Relaxed surfaces of Rh8CdZn7Sb8 (Fm-3m)

Miller indices refer to the conventional cell with roughly a = 12.1 Å. A slab's termination, or an adsorbate's site, needn't be the most stable one. Unless it was free, the lattice is the bulk crystal's, which may come from another functional.

A (111) slab with CO added as an adsorbate (CCd2ORh16Sb16Zn14), relaxed in RPBE with the first 39 atoms held:
50
Lattice="8.8057 0 0 -4.4029 7.626 0 0 0 28.7597" pbc="T T F"
Zn 4.391 0.063 6.067
Zn 2.25 3.771 6.067
Cd 0.072 0.041 6.172
Rh 0.126 5.157 6.932
Sb -0.07 2.603 7.635
Sb 4.424 2.554 7.571
Sb -2.183 6.264 7.635
Sb 2.265 6.392 7.715
Rh -2.201 3.813 8.674
Rh 2.201 3.825 8.712
Rh 0.01 7.619 8.712
Zn 2.201 1.271 9.535
Zn 6.604 1.271 9.535
Zn 0 5.084 9.535
Zn 4.403 5.084 9.535
Rh 0 2.567 10.425
Rh -2.18 6.342 10.425
Rh 2.18 6.342 10.425
Sb 0 0 11.332
Sb 4.403 0.055 11.371
Sb 2.249 3.785 11.371
Sb 6.556 3.785 11.371
Rh 0 5.084 12.204
Zn 0 2.542 13.13
Cd 4.403 2.542 13.13
Zn -2.201 6.355 13.13
Zn 2.201 6.355 13.13
Rh 0 0 14.055
Sb 2.249 1.299 14.888
Sb 6.556 1.299 14.888
Sb 4.403 5.029 14.888
Sb 0 5.084 14.927
Rh 0 2.517 15.835
Rh -2.223 6.368 15.835
Rh 2.223 6.368 15.835
Zn 0 0 16.725
Zn 4.403 0 16.725
Zn -2.201 3.813 16.725
Zn 2.201 3.813 16.725
Rh 2.168 1.252 17.508
Rh 6.612 1.282 17.549
Rh 4.416 5.084 17.549
Sb -0.084 2.64 18.574
Sb 4.433 2.56 18.557
Sb -2.159 6.233 18.573
Sb 2.301 6.412 18.643
Rh 0.184 0.106 19.432
Zn 2.393 1.379 20.066
C 4.174 7.49 21.255
O 3.92 7.34 22.379

A (111) slab with CO added as an adsorbate (CCd2ORh16Sb16Zn14), relaxed in RPBE with the first 37 atoms held:
50
Lattice="8.8057 0 0 -4.4029 7.626 0 0 0 28.7597" pbc="T T F"
Zn 2.272 1.312 6.14
Rh 0.125 0.072 7.017
Sb 2.27 6.395 7.612
Sb -0.092 2.606 7.681
Sb 4.433 2.559 7.684
Sb -2.192 6.244 7.681
Rh 2.223 1.283 8.748
Rh 6.587 1.287 8.699
Rh 4.408 5.061 8.699
Zn 0 0 9.535
Zn 4.403 0 9.535
Zn -2.201 3.813 9.535
Zn 2.201 3.813 9.535
Rh 0 2.517 10.425
Rh -2.223 6.368 10.425
Rh 2.223 6.368 10.425
Sb 0 5.084 11.332
Sb 2.249 1.299 11.371
Sb 6.556 1.299 11.371
Sb 4.403 5.029 11.371
Rh 0 0 12.204
Zn 0 2.542 13.13
Cd 4.403 2.542 13.13
Zn -2.201 6.355 13.13
Zn 2.201 6.355 13.13
Rh 0 5.084 14.055
Sb 0 0 14.927
Sb 4.403 0.055 14.888
Sb 2.249 3.785 14.888
Sb 6.556 3.785 14.888
Rh 0 2.567 15.835
Rh -2.18 6.342 15.835
Rh 2.18 6.342 15.835
Zn 2.201 1.271 16.725
Zn 6.604 1.271 16.725
Zn 0 5.084 16.725
Zn 4.403 5.084 16.725
Rh -2.185 3.823 17.534
Rh 2.152 3.838 17.6
Rh -0.003 7.571 17.599
Sb 4.425 2.555 18.384
Sb -0.064 2.469 18.577
Sb -2.298 6.337 18.575
Sb 2.336 6.432 18.557
Rh 0.009 5.092 19.438
Zn 2.144 3.928 20.376
Zn 0.074 7.53 20.367
C -0.611 4.744 21.169
Cd 3.617 2.091 21.539
O -1.047 4.5 22.222

A (110) slab with CO added as an adsorbate (CCd2ORh16Sb16Zn14), relaxed in RPBE with the first 24 atoms held:
50
Lattice="8.8057 0 0 0 12.4532 0 0 0 21.0321" pbc="T T F"
Sb 2.149 0 5.807
Sb 6.656 0 5.807
Sb 2.241 6.227 5.838
Sb 6.565 6.227 5.838
Zn 2.275 3.162 5.977
Zn 6.53 3.162 5.977
Zn 2.275 9.291 5.977
Zn 6.53 9.291 5.977
Rh 4.403 4.741 6.137
Rh 4.403 7.712 6.137
Rh 0 1.565 6.155
Rh 0 10.888 6.155
Zn 0 0 8.189
Zn 4.403 0 8.189
Rh 2.18 1.541 8.189
Rh 6.626 1.541 8.189
Sb 4.403 3.113 8.189
Sb 0 3.181 8.189
Cd 0 6.227 8.189
Zn 4.403 6.227 8.189
Sb 0 9.272 8.189
Sb 4.403 9.34 8.189
Rh 2.18 10.912 8.189
Rh 6.626 10.912 8.189
Sb 2.2 6.235 10.246
Sb 6.658 6.243 10.315
Rh 8.78 10.884 10.333
Rh 8.804 1.557 10.385
Zn 2.259 3.025 10.397
Zn 6.562 3.045 10.418
Rh 4.42 4.686 10.371
Rh 4.487 7.832 10.436
Zn 2.249 9.417 10.372
Sb 2.231 12.446 10.403
Sb 6.561 12.45 10.405
Zn 6.601 9.391 10.515
Rh 2.164 4.672 12.339
Rh 2.15 7.775 12.315
Rh 6.587 4.669 12.394
Cd 4.392 0.034 12.477
Zn 0.007 12.425 12.546
Sb 8.78 3.16 12.62
Sb 0.033 9.385 12.64
Sb 4.374 3.178 12.719
Zn 0.002 6.228 12.671
Zn 4.321 6.21 12.736
Rh 6.508 7.704 12.691
Sb 4.289 9.334 12.732
C 6.658 7.653 14.555
O 6.748 7.611 15.714
